Relaxed structures from a DFT study of the fcc Ir(111) / 3.5 Cl atoms per nm² / fcc Ir(111) junction

They can include metastable forms and reference structures, such as a clean host or a free molecule. Learned potentials proposed many of the starting structures, and made any amorphous part.

The stack (Cl2Ir86), relaxed in r2SCAN under constraints:
88
Lattice="8.1564 0 0 -4.0782 7.0637 0 0 0 36" pbc="T T F"
Ir 0 1.57 6.5
Ir 2.719 1.57 6.5
Ir 5.438 1.57 6.5
Ir -1.359 3.924 6.5
Ir 1.359 3.924 6.5
Ir 4.078 3.924 6.5
Ir -2.719 6.279 6.5
Ir 0 6.279 6.5
Ir 2.719 6.279 6.5
Ir 1.359 0.785 8.72
Ir 4.078 0.785 8.72
Ir 6.797 0.785 8.72
Ir 0 3.139 8.72
Ir 2.719 3.139 8.72
Ir 5.438 3.139 8.72
Ir -1.359 5.494 8.72
Ir 1.359 5.494 8.72
Ir 4.078 5.494 8.72
Ir 2.722 0.005 10.939
Ir 8.153 0.001 10.909
Ir -1.361 2.36 10.939
Ir 1.355 2.359 10.909
Ir 4.079 2.355 10.934
Ir -2.718 4.714 10.907
Ir 0.001 4.706 10.906
Ir 2.717 4.71 10.912
Ir 1.359 7.061 10.934
Ir 2.71 1.568 13.138
Ir 5.439 1.56 13.132
Ir -1.358 3.917 13.14
Ir 4.077 3.913 13.134
Ir -2.722 6.269 13.149
Ir 0.002 6.277 13.138
Ir -0.006 1.568 13.155
Ir 1.361 3.925 13.163
Ir 2.72 6.281 13.156
Ir 1.353 0.751 15.315
Ir 2.721 3.101 15.343
Ir -1.334 5.463 15.324
Ir 4.072 5.472 15.287
Ir 4.079 0.787 15.379
Ir 6.788 0.762 15.433
Ir 5.447 3.12 15.361
Ir -0.015 3.159 15.408
Ir 1.347 5.533 15.403
Ir 5.344 0.033 17.577
Cl 1.718 0.091 17.574
Ir -1.34 2.393 17.576
Ir 4.119 2.44 17.576
Ir 1.352 2.473 17.577
Ir 0.056 4.726 17.578
Cl 3.909 4.866 17.573
Ir 6.789 0.763 19.724
Ir -0.015 3.158 19.747
Ir 1.351 0.756 19.84
Ir 4.078 0.785 19.777
Ir 2.723 3.105 19.809
Ir 5.446 3.124 19.792
Ir -1.336 5.467 19.833
Ir 1.347 5.537 19.75
Ir 4.071 5.475 19.869
Ir -0.006 1.569 22.007
Ir 2.711 1.57 22.024
Ir 5.436 1.563 22.035
Ir -1.361 3.918 22.021
Ir 1.359 3.925 22.001
Ir 4.075 3.912 22.026
Ir -2.721 6.275 22.009
Ir 0.001 6.279 22.026
Ir 2.717 6.281 22.006
Ir -0.001 0.003 24.212
Ir 2.717 0.003 24.212
Ir 5.436 0.003 24.212
Ir -1.361 2.357 24.212
Ir 1.358 2.357 24.212
Ir 4.077 2.357 24.212
Ir -2.72 4.712 24.212
Ir -0.001 4.712 24.212
Ir 2.717 4.712 24.212
Ir 1.358 0.788 26.431
Ir 4.077 0.788 26.431
Ir 6.796 0.788 26.431
Ir -0.001 3.142 26.431
Ir 2.717 3.142 26.431
Ir 5.436 3.142 26.431
Ir -1.361 5.497 26.431
Ir 1.358 5.497 26.431
Ir 4.077 5.497 26.431

The stack (Cl2Ir95), relaxed in r2SCAN under constraints:
97
Lattice="8.1564 0 0 -4.0782 7.0637 0 0 0 36" pbc="T T F"
Ir 0 1.57 6.5
Ir 2.719 1.57 6.5
Ir 5.438 1.57 6.5
Ir -1.359 3.924 6.5
Ir 1.359 3.924 6.5
Ir 4.078 3.924 6.5
Ir -2.719 6.279 6.5
Ir 0 6.279 6.5
Ir 2.719 6.279 6.5
Ir 1.359 0.785 8.72
Ir 4.078 0.785 8.72
Ir 6.797 0.785 8.72
Ir 0 3.139 8.72
Ir 2.719 3.139 8.72
Ir 5.438 3.139 8.72
Ir -1.359 5.494 8.72
Ir 1.359 5.494 8.72
Ir 4.078 5.494 8.72
Ir 2.72 0 10.913
Ir 5.435 0 10.936
Ir 6.799 2.349 10.939
Ir 1.364 2.354 10.91
Ir 4.074 2.352 10.906
Ir -2.715 4.704 10.908
Ir 0.002 4.71 10.91
Ir 2.724 4.705 10.939
Ir 4.078 7.061 10.935
Ir 0 1.575 13.138
Ir 5.431 1.566 13.138
Ir -1.368 3.927 13.149
Ir 4.069 3.925 13.141
Ir -2.731 6.283 13.134
Ir 2.707 6.276 13.132
Ir 2.715 1.565 13.161
Ir 1.357 3.927 13.158
Ir -0.002 6.274 13.158
Ir 1.321 0.797 15.342
Ir 5.395 3.128 15.326
Ir -0.025 3.157 15.319
Ir -1.376 5.507 15.286
Ir 4.12 0.772 15.405
Ir 6.796 0.779 15.377
Ir 2.742 3.138 15.409
Ir 1.34 5.509 15.433
Ir 4.055 5.491 15.362
Ir 5.512 0.06 17.576
Ir 1.463 2.299 17.576
Ir 4.065 2.298 17.576
Cl -0.792 3.174 17.576
Ir 2.739 4.671 17.576
Cl -1.817 5.955 17.576
Ir -4.023 6.982 17.576
Ir 4.121 0.772 19.748
Ir 2.742 3.138 19.744
Ir 1.34 5.508 19.719
Ir 1.321 0.797 19.81
Ir 6.796 0.778 19.776
Ir 5.395 3.128 19.827
Ir -0.025 3.156 19.834
Ir 4.055 5.491 19.79
Ir -1.376 5.507 19.866
Ir 0.001 1.574 22.014
Ir 2.715 1.564 21.991
Ir 5.432 1.566 22.015
Ir -1.368 3.927 22.004
Ir 1.358 3.927 21.994
Ir 4.07 3.924 22.012
Ir -2.73 6.282 22.019
Ir -0.001 6.274 21.994
Ir 2.708 6.276 22.021
Ir 5.436 -0.001 24.216
Ir 6.799 2.348 24.213
Ir 1.365 2.354 24.242
Ir 4.075 2.351 24.246
Ir -2.715 4.704 24.245
Ir 0.003 4.709 24.243
Ir 2.725 4.705 24.213
Ir -1.358 7.063 24.239
Ir 4.079 7.061 24.218
Ir 1.36 0.784 26.432
Ir 4.079 0.784 26.432
Ir 6.798 0.784 26.432
Ir 0.001 3.139 26.432
Ir 2.72 3.139 26.432
Ir 5.438 3.139 26.432
Ir -1.359 5.493 26.432
Ir 1.36 5.493 26.432
Ir 4.079 5.493 26.432
Ir 0.001 1.569 28.652
Ir 2.72 1.569 28.652
Ir 5.438 1.569 28.652
Ir -1.359 3.924 28.652
Ir 1.36 3.924 28.652
Ir 4.079 3.924 28.652
Ir -2.718 6.278 28.652
Ir 0.001 6.278 28.652
Ir 2.72 6.278 28.652

The stack (Cl2Ir86), relaxed in r2SCAN under constraints:
88
Lattice="8.1564 0 0 -4.0782 7.0637 0 0 0 36" pbc="T T F"
Ir 0 1.57 6.5
Ir 2.719 1.57 6.5
Ir 5.438 1.57 6.5
Ir -1.359 3.924 6.5
Ir 1.359 3.924 6.5
Ir 4.078 3.924 6.5
Ir -2.719 6.279 6.5
Ir 0 6.279 6.5
Ir 2.719 6.279 6.5
Ir 1.359 0.785 8.72
Ir 4.078 0.785 8.72
Ir 6.797 0.785 8.72
Ir 0 3.139 8.72
Ir 2.719 3.139 8.72
Ir 5.438 3.139 8.72
Ir -1.359 5.494 8.72
Ir 1.359 5.494 8.72
Ir 4.078 5.494 8.72
Ir 0.002 0.001 10.909
Ir 5.434 0.004 10.939
Ir -1.357 2.359 10.909
Ir 1.359 2.36 10.939
Ir 4.077 2.355 10.935
Ir -2.718 4.71 10.912
Ir -0.004 4.707 10.905
Ir 2.716 4.713 10.907
Ir -1.361 7.061 10.936
Ir 2.713 1.561 13.132
Ir 5.443 1.568 13.139
Ir 1.356 3.917 13.14
Ir 4.076 3.913 13.132
Ir -0.005 6.277 13.138
Ir 2.717 6.271 13.148
Ir 0.002 1.567 13.157
Ir -1.366 3.924 13.159
Ir -2.723 6.281 13.156
Ir 6.799 0.752 15.323
Ir 5.429 3.099 15.344
Ir 1.331 5.462 15.326
Ir 4.084 5.474 15.286
Ir 1.365 0.759 15.436
Ir 4.071 0.785 15.385
Ir 2.706 3.12 15.366
Ir 0.011 3.159 15.408
Ir -1.347 5.533 15.403
Ir 2.811 0.03 17.575
Cl 6.423 0.074 17.573
Ir 1.338 2.385 17.571
Ir 4.033 2.438 17.568
Ir -1.355 2.468 17.565
Ir -0.058 4.723 17.572
Cl 4.26 4.875 17.567
Ir 1.364 0.753 19.725
Ir 0.012 3.143 19.741
Ir -1.371 5.521 19.742
Ir 4.082 0.779 19.788
Ir 6.808 0.759 19.83
Ir 2.714 3.124 19.79
Ir 5.427 3.102 19.795
Ir 1.33 5.464 19.826
Ir 4.073 5.472 19.854
Ir 2.722 0.002 22.014
Ir 1.355 2.347 22.012
Ir 4.074 2.349 22.018
Ir -1.355 2.352 22.012
Ir -2.695 4.697 21.995
Ir 0 4.703 22.026
Ir 2.713 4.696 22.003
Ir -4.065 7.059 21.996
Ir 1.355 7.053 21.997
Ir 0.001 1.565 24.201
Ir 2.72 1.565 24.201
Ir 5.438 1.565 24.201
Ir -1.359 3.919 24.201
Ir 1.36 3.919 24.201
Ir 4.079 3.919 24.201
Ir -2.718 6.274 24.201
Ir 0.001 6.274 24.201
Ir 2.72 6.274 24.201
Ir 1.36 0.78 26.421
Ir 4.079 0.78 26.421
Ir 6.798 0.78 26.421
Ir 0.001 3.135 26.421
Ir 2.72 3.135 26.421
Ir 5.438 3.135 26.421
Ir -1.359 5.489 26.421
Ir 1.36 5.489 26.421
Ir 4.079 5.489 26.421

The stack (Cl2Ir95), relaxed in r2SCAN under constraints:
97
Lattice="8.1564 0 0 -4.0782 7.0637 0 0 0 36" pbc="T T F"
Ir 0 1.57 6.5
Ir 2.719 1.57 6.5
Ir 5.438 1.57 6.5
Ir -1.359 3.924 6.5
Ir 1.359 3.924 6.5
Ir 4.078 3.924 6.5
Ir -2.719 6.279 6.5
Ir 0 6.279 6.5
Ir 2.719 6.279 6.5
Ir 1.359 0.785 8.72
Ir 4.078 0.785 8.72
Ir 6.797 0.785 8.72
Ir 0 3.139 8.72
Ir 2.719 3.139 8.72
Ir 5.438 3.139 8.72
Ir -1.359 5.494 8.72
Ir 1.359 5.494 8.72
Ir 4.078 5.494 8.72
Ir 2.706 0.005 10.905
Ir 8.147 0.002 10.898
Ir 1.358 2.36 10.908
Ir 4.074 2.352 10.929
Ir 6.794 2.351 10.907
Ir -0.007 4.711 10.921
Ir 2.717 4.711 10.924
Ir 5.429 4.711 10.911
Ir 1.358 7.061 10.926
Ir 2.682 1.583 13.125
Ir -1.4 3.915 13.099
Ir 1.334 3.94 13.096
Ir -2.741 6.276 13.142
Ir -0.013 6.293 13.058
Ir -0.005 1.564 13.16
Ir 5.477 1.558 13.183
Ir 4.1 3.927 13.189
Ir 2.699 6.298 13.21
Ir 2.82 3.089 15.346
Cl -0.448 6.741 15.348
Ir 1.408 0.701 15.35
Ir 6.876 0.85 15.357
Ir 5.42 3.081 15.351
Cl 0.562 3.952 15.357
Ir 4.092 5.461 15.355
Ir 5.451 1.542 17.52
Ir 4.09 3.93 17.519
Ir 2.693 6.296 17.506
Ir 0.001 1.573 17.57
Ir 2.685 1.576 17.574
Ir -1.401 3.909 17.604
Ir 1.343 3.943 17.61
Ir -2.734 6.276 17.57
Ir -0.022 6.283 17.633
Ir 1.355 0.781 19.789
Ir 4.077 0.807 19.766
Ir 6.797 0.783 19.784
Ir -0.012 3.139 19.769
Ir 2.72 3.143 19.782
Ir 5.431 3.138 19.795
Ir -1.372 5.494 19.776
Ir 1.363 5.504 19.768
Ir 4.07 5.491 19.781
Ir 2.717 0.001 21.998
Ir -1.356 2.354 21.994
Ir 1.357 2.356 21.996
Ir 4.081 2.353 21.984
Ir -0.001 4.712 21.997
Ir 2.716 4.708 21.99
Ir 5.432 4.711 21.992
Ir 1.357 7.062 21.988
Ir 4.075 7.063 21.995
Ir -0.005 1.57 24.222
Ir 2.714 1.57 24.225
Ir 5.431 1.57 24.225
Ir -1.365 3.924 24.219
Ir 1.355 3.926 24.221
Ir 4.073 3.922 24.228
Ir -2.724 6.277 24.221
Ir -0.003 6.28 24.22
Ir 2.713 6.278 24.225
Ir 1.353 0.784 26.422
Ir 4.072 0.784 26.422
Ir 6.791 0.784 26.422
Ir -0.006 3.139 26.422
Ir 2.713 3.139 26.422
Ir 5.432 3.139 26.422
Ir -1.365 5.494 26.422
Ir 1.353 5.494 26.422
Ir 4.072 5.494 26.422
Ir 2.713 0 28.642
Ir 5.432 0 28.642
Ir 8.15 0 28.642
Ir 1.353 2.354 28.642
Ir 4.072 2.354 28.642
Ir 6.791 2.354 28.642
Ir -0.006 4.709 28.642
Ir 2.713 4.709 28.642
Ir 5.432 4.709 28.642

The stack (Cl2Ir86), relaxed in r2SCAN under constraints:
88
Lattice="8.1564 0 0 -4.0782 7.0637 0 0 0 36" pbc="T T F"
Ir 0 1.57 6.5
Ir 2.719 1.57 6.5
Ir 5.438 1.57 6.5
Ir -1.359 3.924 6.5
Ir 1.359 3.924 6.5
Ir 4.078 3.924 6.5
Ir -2.719 6.279 6.5
Ir 0 6.279 6.5
Ir 2.719 6.279 6.5
Ir 1.359 0.785 8.72
Ir 4.078 0.785 8.72
Ir 6.797 0.785 8.72
Ir 0 3.139 8.72
Ir 2.719 3.139 8.72
Ir 5.438 3.139 8.72
Ir -1.359 5.494 8.72
Ir 1.359 5.494 8.72
Ir 4.078 5.494 8.72
Ir 0.001 0.003 10.924
Ir 5.44 0.001 10.917
Ir -1.358 2.351 10.918
Ir 1.358 2.356 10.924
Ir 4.078 2.352 10.922
Ir -2.711 4.708 10.921
Ir 0 4.707 10.918
Ir 2.725 4.709 10.929
Ir -1.361 7.062 10.918
Ir 2.711 1.571 13.141
Ir 5.424 1.567 13.149
Ir 1.361 3.918 13.14
Ir 4.071 3.923 13.125
Ir -2.72 6.278 13.135
Ir -0.004 6.282 13.132
Ir 0.006 1.559 13.158
Ir -1.37 3.922 13.155
Ir 2.717 6.255 13.158
Ir 6.78 0.781 15.296
Ir -0.018 3.12 15.325
Ir 5.395 3.157 15.321
Ir 1.326 5.487 15.349
Ir 1.336 0.764 15.415
Ir 4.066 0.783 15.356
Ir 2.73 3.133 15.4
Ir -1.361 5.492 15.354
Ir 4.094 5.516 15.397
Cl 6.371 0.303 17.564
Ir 2.729 1.597 17.559
Cl -0.829 3.107 17.558
Ir 1.454 3.971 17.561
Ir 4.053 3.985 17.563
Ir -2.647 6.207 17.561
Ir 0.039 6.36 17.56
Ir 1.338 0.765 19.709
Ir 2.73 3.131 19.723
Ir 4.098 5.518 19.727
Ir 4.069 0.782 19.771
Ir 6.782 0.783 19.84
Ir -0.013 3.118 19.806
Ir 5.399 3.152 19.808
Ir -1.36 5.489 19.768
Ir 1.324 5.487 19.777
Ir 0.007 1.558 21.979
Ir 2.714 1.57 21.996
Ir 5.425 1.567 21.986
Ir -1.367 3.925 21.979
Ir 1.363 3.918 21.997
Ir 4.075 3.921 22.009
Ir -2.712 6.276 22
Ir -0.005 6.28 22.002
Ir 2.721 6.253 21.978
Ir -1.357 2.352 24.185
Ir 1.362 2.352 24.185
Ir 4.081 2.352 24.185
Ir -2.716 4.707 24.185
Ir 0.002 4.707 24.185
Ir 2.721 4.707 24.185
Ir -4.076 7.061 24.185
Ir -1.357 7.061 24.185
Ir 1.362 7.061 24.185
Ir 1.362 0.783 26.404
Ir 4.081 0.783 26.404
Ir 6.799 0.783 26.404
Ir 0.002 3.137 26.404
Ir 2.721 3.137 26.404
Ir 5.44 3.137 26.404
Ir -1.357 5.492 26.404
Ir 1.362 5.492 26.404
Ir 4.081 5.492 26.404

The stack (Cl2Ir87), relaxed in r2SCAN under constraints:
89
Lattice="8.1564 0 0 -4.0782 7.0637 0 0 0 36" pbc="T T F"
Ir 0 1.57 6.5
Ir 2.719 1.57 6.5
Ir 5.438 1.57 6.5
Ir -1.359 3.924 6.5
Ir 1.359 3.924 6.5
Ir 4.078 3.924 6.5
Ir -2.719 6.279 6.5
Ir 0 6.279 6.5
Ir 2.719 6.279 6.5
Ir 1.359 0.785 8.72
Ir 4.078 0.785 8.72
Ir 6.797 0.785 8.72
Ir 0 3.139 8.72
Ir 2.719 3.139 8.72
Ir 5.438 3.139 8.72
Ir -1.359 5.494 8.72
Ir 1.359 5.494 8.72
Ir 4.078 5.494 8.72
Ir 5.442 0.001 10.94
Ir 1.357 2.354 10.919
Ir 4.069 2.35 10.908
Ir 6.795 2.352 10.935
Ir 0.003 4.707 10.909
Ir 2.715 4.707 10.912
Ir 5.438 4.701 10.942
Ir -4.075 7.058 10.911
Ir -1.358 7.062 10.912
Ir -0.01 1.564 13.143
Ir 2.718 1.569 13.147
Ir 5.432 1.576 13.135
Ir -1.353 3.923 13.146
Ir 4.079 3.924 13.14
Ir -2.726 6.28 13.147
Ir 2.711 6.282 13.141
Ir 1.356 3.921 13.166
Ir 0.001 6.276 13.154
Ir 1.369 0.814 15.311
Ir -1.379 5.512 15.316
Ir 4.052 5.477 15.342
Ir 4.084 0.786 15.371
Ir 6.776 0.808 15.373
Ir -0.03 3.129 15.386
Ir 5.438 3.149 15.384
Ir 2.756 3.16 15.355
Ir 1.357 5.489 15.4
Cl 1.822 1.364 17.598
Ir 6.779 2.333 17.599
Ir 4.096 2.366 17.599
Ir 0.152 4.582 17.602
Ir 2.745 4.646 17.6
Cl -2.054 5.478 17.593
Ir 1.318 7.04 17.6
Ir 3.934 7.007 17.595
Ir 4.086 0.785 19.827
Ir 6.781 0.808 19.826
Ir -0.026 3.126 19.812
Ir 5.442 3.149 19.818
Ir 2.759 3.159 19.842
Ir 1.362 5.489 19.801
Ir 1.368 0.807 19.891
Ir -1.37 5.51 19.882
Ir 4.06 5.478 19.854
Ir 1.36 3.918 22.041
Ir -0.008 1.564 22.062
Ir 2.721 1.566 22.057
Ir 5.439 1.57 22.074
Ir -1.353 3.92 22.063
Ir 4.083 3.923 22.064
Ir -2.719 6.274 22.058
Ir 0.005 6.277 22.051
Ir 2.715 6.279 22.066
Ir -1.356 2.35 24.257
Ir 1.362 2.35 24.257
Ir 4.081 2.35 24.257
Ir -2.716 4.705 24.257
Ir 0.003 4.705 24.257
Ir 2.722 4.705 24.257
Ir -4.075 7.059 24.257
Ir -1.356 7.059 24.257
Ir 1.362 7.059 24.257
Ir 1.362 0.781 26.476
Ir 4.081 0.781 26.476
Ir 6.8 0.781 26.476
Ir 0.003 3.135 26.476
Ir 2.722 3.135 26.476
Ir 5.441 3.135 26.476
Ir -1.356 5.49 26.476
Ir 1.362 5.49 26.476
Ir 4.081 5.49 26.476

The stack (Cl2Ir96), relaxed in r2SCAN under constraints:
98
Lattice="8.1564 0 0 -4.0782 7.0637 0 0 0 36" pbc="T T F"
Ir 0 1.57 6.5
Ir 2.719 1.57 6.5
Ir 5.438 1.57 6.5
Ir -1.359 3.924 6.5
Ir 1.359 3.924 6.5
Ir 4.078 3.924 6.5
Ir -2.719 6.279 6.5
Ir 0 6.279 6.5
Ir 2.719 6.279 6.5
Ir 1.359 0.785 8.72
Ir 4.078 0.785 8.72
Ir 6.797 0.785 8.72
Ir 0 3.139 8.72
Ir 2.719 3.139 8.72
Ir 5.438 3.139 8.72
Ir -1.359 5.494 8.72
Ir 1.359 5.494 8.72
Ir 4.078 5.494 8.72
Ir 6.797 2.346 10.941
Ir 1.362 2.352 10.91
Ir 4.075 2.351 10.912
Ir -2.716 4.703 10.91
Ir 0.001 4.707 10.912
Ir 2.722 4.709 10.939
Ir -1.362 7.062 10.919
Ir 1.351 7.058 10.909
Ir 4.076 7.062 10.935
Ir 0.005 1.569 13.146
Ir 5.438 1.57 13.139
Ir -1.367 3.925 13.149
Ir 4.07 3.927 13.139
Ir -2.73 6.274 13.143
Ir 0 6.278 13.148
Ir 2.714 6.283 13.133
Ir 2.715 1.566 13.166
Ir 1.36 3.922 13.155
Ir 5.41 3.124 15.341
Ir -0.017 3.157 15.32
Ir -1.349 5.523 15.312
Ir 1.327 0.775 15.386
Ir 4.118 0.807 15.355
Ir 6.798 0.794 15.384
Ir 2.716 3.133 15.398
Ir 1.366 5.497 15.372
Ir 4.058 5.516 15.373
Ir 5.452 0.009 17.598
Ir 1.507 2.231 17.598
Ir 4.1 2.292 17.598
Cl -0.706 3.129 17.599
Ir 5.294 4.65 17.598
Ir 2.679 4.684 17.598
Cl -0.904 6.086 17.598
Ir 4.06 7.04 17.598
Ir 1.327 0.774 19.81
Ir 4.118 0.806 19.841
Ir 6.798 0.794 19.813
Ir 2.716 3.133 19.798
Ir 1.366 5.497 19.825
Ir 4.058 5.516 19.823
Ir 5.409 3.123 19.855
Ir -0.018 3.157 19.877
Ir -1.35 5.522 19.884
Ir 2.715 1.566 22.031
Ir -1.368 3.924 22.048
Ir 1.36 3.922 22.042
Ir 0 6.277 22.048
Ir 0.005 1.569 22.051
Ir 5.438 1.569 22.057
Ir 4.07 3.926 22.057
Ir -2.73 6.273 22.053
Ir 2.714 6.283 22.063
Ir 6.797 2.346 24.255
Ir 1.362 2.351 24.286
Ir 4.075 2.351 24.284
Ir -2.716 4.702 24.286
Ir 0.001 4.706 24.284
Ir 2.722 4.708 24.257
Ir -1.361 7.061 24.277
Ir 1.351 7.058 24.288
Ir 4.076 7.061 24.262
Ir 1.36 0.784 26.476
Ir 4.078 0.784 26.476
Ir 6.797 0.784 26.476
Ir 0 3.138 26.476
Ir 2.719 3.138 26.476
Ir 5.438 3.138 26.476
Ir -1.359 5.493 26.476
Ir 1.36 5.493 26.476
Ir 4.078 5.493 26.476
Ir 0 1.569 28.696
Ir 2.719 1.569 28.696
Ir 5.438 1.569 28.696
Ir -1.359 3.923 28.696
Ir 1.36 3.923 28.696
Ir 4.078 3.923 28.696
Ir -2.719 6.278 28.696
Ir 0 6.278 28.696
Ir 2.719 6.278 28.696

The stack (Cl2Ir86), relaxed in r2SCAN under constraints:
88
Lattice="8.1564 0 0 -4.0782 7.0637 0 0 0 36" pbc="T T F"
Ir 0 1.57 6.5
Ir 2.719 1.57 6.5
Ir 5.438 1.57 6.5
Ir -1.359 3.924 6.5
Ir 1.359 3.924 6.5
Ir 4.078 3.924 6.5
Ir -2.719 6.279 6.5
Ir 0 6.279 6.5
Ir 2.719 6.279 6.5
Ir 1.359 0.785 8.72
Ir 4.078 0.785 8.72
Ir 6.797 0.785 8.72
Ir 0 3.139 8.72
Ir 2.719 3.139 8.72
Ir 5.438 3.139 8.72
Ir -1.359 5.494 8.72
Ir 1.359 5.494 8.72
Ir 4.078 5.494 8.72
Ir 1.362 2.354 10.912
Ir 4.077 2.353 10.935
Ir 6.797 2.351 10.932
Ir 0.004 4.709 10.911
Ir 2.717 4.706 10.904
Ir 5.439 4.702 10.935
Ir -1.357 7.061 10.909
Ir 1.364 7.06 10.94
Ir 4.078 7.059 10.91
Ir -0.008 1.575 13.126
Ir 5.427 1.563 13.137
Ir -1.356 3.932 13.142
Ir 4.076 3.92 13.144
Ir -2.726 6.285 13.142
Ir 2.714 6.268 13.145
Ir 2.717 1.561 13.155
Ir 1.366 3.915 13.157
Ir 0.007 6.275 13.155
Ir 1.329 0.816 15.285
Ir -0.044 3.166 15.338
Ir -1.388 5.517 15.297
Ir 4.039 5.49 15.332
Ir 4.068 0.789 15.419
Ir 6.777 0.777 15.354
Ir 2.763 3.12 15.399
Ir 5.441 3.129 15.376
Ir 1.381 5.487 15.439
Ir 6.834 2.279 17.543
Cl 0.895 1.35 17.587
Ir 4.203 2.404 17.594
Ir 2.714 4.575 17.595
Ir 0.094 4.685 17.644
Cl -2.12 5.609 17.588
Ir 1.411 7.021 17.595
Ir 5.525 1.495 19.75
Ir 1.46 3.834 19.82
Ir 4.16 3.873 19.785
Ir 0.112 6.206 19.839
Ir 2.843 6.196 19.783
Ir 0.11 1.465 19.894
Ir 2.852 1.493 19.864
Ir -1.225 3.82 19.851
Ir -2.585 6.173 19.905
Ir 1.476 2.276 22.042
Ir -2.615 4.602 22.045
Ir -3.972 6.96 22.046
Ir -1.251 2.258 22.054
Ir 4.19 2.268 22.06
Ir 0.113 4.625 22.067
Ir 2.819 4.623 22.054
Ir -1.237 6.979 22.055
Ir 1.474 6.979 22.051
Ir 1.469 0.698 24.244
Ir 4.188 0.698 24.244
Ir 6.907 0.698 24.244
Ir 0.11 3.052 24.244
Ir 2.829 3.052 24.244
Ir 5.547 3.052 24.244
Ir -1.25 5.407 24.244
Ir 1.469 5.407 24.244
Ir 4.188 5.407 24.244
Ir 0.11 1.483 26.464
Ir 2.829 1.483 26.464
Ir 5.547 1.483 26.464
Ir -1.25 3.837 26.464
Ir 1.469 3.837 26.464
Ir 4.188 3.837 26.464
Ir -2.609 6.192 26.464
Ir 0.11 6.192 26.464
Ir 2.829 6.192 26.464

The stack (Cl2Ir95), relaxed in r2SCAN under constraints:
97
Lattice="8.1564 0 0 -4.0782 7.0637 0 0 0 36" pbc="T T F"
Ir 0 1.57 6.5
Ir 2.719 1.57 6.5
Ir 5.438 1.57 6.5
Ir -1.359 3.924 6.5
Ir 1.359 3.924 6.5
Ir 4.078 3.924 6.5
Ir -2.719 6.279 6.5
Ir 0 6.279 6.5
Ir 2.719 6.279 6.5
Ir 1.359 0.785 8.72
Ir 4.078 0.785 8.72
Ir 6.797 0.785 8.72
Ir 0 3.139 8.72
Ir 2.719 3.139 8.72
Ir 5.438 3.139 8.72
Ir -1.359 5.494 8.72
Ir 1.359 5.494 8.72
Ir 4.078 5.494 8.72
Ir 2.719 0 10.922
Ir 1.358 2.352 10.913
Ir 4.077 2.355 10.925
Ir 6.794 2.352 10.926
Ir -2.715 4.708 10.936
Ir 0.001 4.708 10.924
Ir 2.718 4.705 10.92
Ir 1.357 7.062 10.92
Ir 4.077 7.062 10.918
Ir -0.015 1.567 13.14
Ir 2.715 1.551 13.149
Ir 5.427 1.57 13.145
Ir -1.368 3.922 13.138
Ir 4.076 3.912 13.144
Ir 0.001 6.277 13.139
Ir 2.712 6.281 13.128
Ir 1.347 3.926 13.152
Ir -2.719 6.256 13.151
Ir 1.329 0.757 15.289
Ir 6.79 0.797 15.349
Ir 2.709 3.117 15.299
Ir -0.035 3.15 15.323
Ir 4.051 5.472 15.338
Ir 4.059 0.784 15.403
Ir 5.45 3.149 15.434
Ir -1.339 5.524 15.403
Ir 1.364 5.489 15.358
Ir 2.742 6.347 17.543
Cl 0.89 0.204 17.593
Ir 5.486 1.604 17.587
Cl 1.926 3.029 17.594
Ir 4.151 3.932 17.642
Ir -1.374 4.048 17.591
Ir 0.119 6.224 17.588
Ir 5.518 0.07 19.746
Ir -1.251 2.438 19.767
Ir 4.197 2.427 19.831
Ir -2.624 4.778 19.81
Ir 0.053 4.767 19.783
Ir 2.866 4.814 19.849
Ir 0.122 0.1 19.891
Ir 2.857 0.078 19.854
Ir 1.492 2.462 19.902
Ir 1.465 0.866 22.046
Ir 4.183 0.851 22.04
Ir 6.888 0.858 22.032
Ir 0.1 3.208 22.029
Ir 5.549 3.211 22.049
Ir -1.256 5.568 22.04
Ir 1.451 5.561 22.026
Ir 4.177 5.579 22.044
Ir 2.826 3.22 22.057
Ir 5.534 1.642 24.244
Ir -1.256 3.999 24.25
Ir -2.619 6.348 24.25
Ir 0.099 1.643 24.275
Ir 2.82 1.642 24.275
Ir 1.458 3.999 24.272
Ir 4.18 3.997 24.251
Ir 0.104 6.352 24.28
Ir 2.816 6.354 24.274
Ir 0.104 0.076 26.464
Ir 2.823 0.076 26.464
Ir 5.541 0.076 26.464
Ir -1.256 2.43 26.464
Ir 1.463 2.43 26.464
Ir 4.182 2.43 26.464
Ir -2.615 4.785 26.464
Ir 0.104 4.785 26.464
Ir 2.823 4.785 26.464
Ir 1.463 0.861 28.684
Ir 4.182 0.861 28.684
Ir 6.901 0.861 28.684
Ir 0.104 3.215 28.684
Ir 2.823 3.215 28.684
Ir 5.541 3.215 28.684
Ir -1.256 5.57 28.684
Ir 1.463 5.57 28.684
Ir 4.182 5.57 28.684
